Relaxed crystal structures

MgGa2S4 (Fd-3m), relaxed in r2SCAN+rVV10:
{"group": "Fd-3m", "origin": 2, "cell": {"a": 10.27}, "sites": [["Mg", "8a", 0.125, 0.125, 0.125], ["Ga", "16d", 0.5, 0.5, 0.5], ["S", "32e", 0.2609, 0.2609, 0.2609]]}
